Relaxed point defects in MgTeV2O8Rb2Cs4 (P-3m1)

Each is one defect in a periodic cell, named by the atoms that it adds and removes. Nearby atoms may have rearranged, and its site needn't be the most stable one. Unless it was free, the lattice is the bulk crystal's, which may come from another functional.

N in place of one O atom (Cs12Mg3NO23Rb6Te3V6, charge -1), relaxed in r2SCAN:
54
Lattice="8.7687 5.0626 0 0 10.1252 0 0 0 16.0376" pbc="T T T"
Mg 0 0.028 0.035
Mg 2.898 5.047 0.037
Mg 5.871 10.109 0.035
O 1.452 4.214 1.233
O 8.768 6.759 1.232
O 7.318 9.274 1.232
O 4.444 4.195 1.259
O 2.932 6.811 1.256
O 1.51 9.238 1.258
O 4.324 9.26 1.254
O 5.833 11.873 1.256
O 7.258 14.303 1.255
Rb 2.898 1.7 1.409
Rb 5.87 6.763 1.409
Rb 8.768 11.784 1.409
V 2.924 8.436 1.849
V 0 3.373 1.851
V 5.847 13.498 1.85
N 8.766 8.435 3.539
O 2.925 8.436 3.558
O 5.85 13.5 3.558
Cs 0 0.124 3.694
Cs 2.815 4.998 3.694
Cs 5.959 10.057 3.695
Cs 2.925 8.438 6.444
Cs 5.85 13.497 6.446
Cs 0.004 3.372 6.516
Te 2.943 5.071 8.062
Te 0.002 10.108 8.067
Te 5.834 10.134 8.065
Cs 2.9 1.703 9.566
Cs 5.863 6.763 9.568
Cs 8.766 11.787 9.566
Cs 2.921 5.062 12.316
Cs 8.765 5.062 12.316
Cs 5.845 10.124 12.314
O 5.814 6.732 12.465
O 2.949 11.797 12.466
O 8.767 11.842 12.465
V 5.83 6.74 14.178
V 2.937 11.804 14.178
V 8.768 11.828 14.178
O 2.937 3.311 14.749
O 1.413 5.948 14.747
O 7.246 5.926 14.745
Rb 2.924 8.435 14.684
O 5.834 8.374 14.747
Rb 8.768 8.436 14.747
O 1.523 10.986 14.748
O 7.355 11.009 14.748
Rb 5.847 13.499 14.684
O 4.423 5.925 14.77
O 0.002 8.393 14.768
O 4.346 10.99 14.767

N in place of one O atom (Cs12Mg3NO23Rb6Te3V6, charge +1, atomic moments summing to 1.2 μB), relaxed in r2SCAN:
54
Lattice="8.7687 5.0626 0 0 10.1252 0 0 0 16.0376" pbc="T T T"
Mg 2.926 5.067 0.001
Mg 8.761 5.06 0.001
Mg 5.849 10.118 0.003
O 8.738 6.789 1.239
O 7.342 9.246 1.225
O 1.423 4.215 1.258
O 4.427 4.193 1.268
O 7.253 4.19 1.261
O 2.917 6.802 1.265
O 1.503 9.249 1.265
O 4.327 9.252 1.258
O 5.837 11.872 1.26
Rb 2.917 1.684 1.402
Rb 5.839 6.751 1.367
Rb 8.758 11.812 1.383
V 0.012 3.371 1.777
V 5.841 3.377 1.843
V 2.917 8.434 1.842
N 0.095 3.368 3.567
O 5.843 3.376 3.555
O 2.92 8.435 3.554
Cs 2.973 5.074 3.73
Cs 0.021 10.096 3.709
Cs 5.854 10.129 3.685
Cs 5.837 3.369 6.432
Cs 2.905 8.41 6.435
Cs 8.737 8.428 6.58
Te 2.935 5.065 8.036
Te 0.004 10.114 8.03
Te 5.823 10.142 8.045
Cs 5.834 6.749 9.609
Cs 0.025 6.792 9.605
Cs 2.955 11.823 9.594
Cs 2.93 5.062 12.335
Cs 0.006 10.117 12.335
Cs 5.841 10.13 12.338
O 2.923 1.688 12.484
O 0.002 6.749 12.479
O 5.839 6.745 12.472
V 5.84 6.745 14.184
V 0 6.751 14.191
V 2.922 11.811 14.197
Rb 8.757 8.436 14.592
Rb 2.92 8.438 14.655
Rb 5.843 13.497 14.656
O 1.508 0.872 14.774
O 2.917 3.316 14.78
O 1.409 5.93 14.771
O 4.43 5.93 14.773
O 7.255 5.932 14.759
O 0 8.38 14.776
O 5.841 8.377 14.759
O 4.334 10.996 14.778
O 7.355 10.997 14.765

N in place of one O atom (Cs12Mg3NO23Rb6Te3V6, atomic moments summing to 0.6 μB), loosely relaxed in r2SCAN:
54
Lattice="8.7687 5.0626 0 0 10.1252 0 0 0 16.0376" pbc="T T T"
Mg 0.002 0.016 0.017
Mg 2.903 5.047 0.02
Mg 5.855 10.118 0.015
O 0.002 1.704 1.226
O 1.442 4.203 1.228
O 7.319 9.272 1.241
O 4.438 4.188 1.259
O 2.926 6.809 1.256
O 1.512 9.245 1.261
O 4.331 9.256 1.253
O 5.838 11.868 1.258
O 7.256 14.307 1.253
Rb 2.912 1.691 1.382
Rb 0.001 6.739 1.395
Rb 5.853 6.75 1.402
V 2.926 8.436 1.843
V 8.762 8.435 1.814
V 5.846 13.497 1.844
N 8.748 8.437 3.532
O 2.931 8.438 3.554
O 5.851 13.495 3.555
Cs 2.857 5.025 3.695
Cs 8.76 5.135 3.694
Cs 5.895 10.089 3.706
Cs 5.851 3.393 6.431
Cs 2.907 8.419 6.428
Cs 8.737 8.436 6.504
Te 2.928 5.049 8.034
Te 5.843 10.129 8.021
Te 0.005 10.126 8.053
Cs 5.832 6.74 9.587
Cs 0.009 6.757 9.59
Cs 2.939 11.811 9.563
Cs 2.926 5.062 12.323
Cs 0 10.118 12.324
Cs 5.851 10.123 12.328
O 2.953 11.794 12.448
O 5.813 6.737 12.467
O 8.76 11.84 12.462
V 5.835 6.744 14.181
V 2.935 11.804 14.162
V 8.768 11.821 14.175
O 2.935 3.309 14.741
Rb 0.006 3.371 14.688
O 1.413 5.942 14.745
O 7.251 5.929 14.748
Rb 2.924 8.435 14.671
O 1.523 10.989 14.741
Rb 5.848 13.498 14.671
O 4.429 5.928 14.775
O 0.003 8.385 14.769
O 5.842 8.376 14.756
O 4.343 10.992 14.758
O 7.358 11.001 14.754
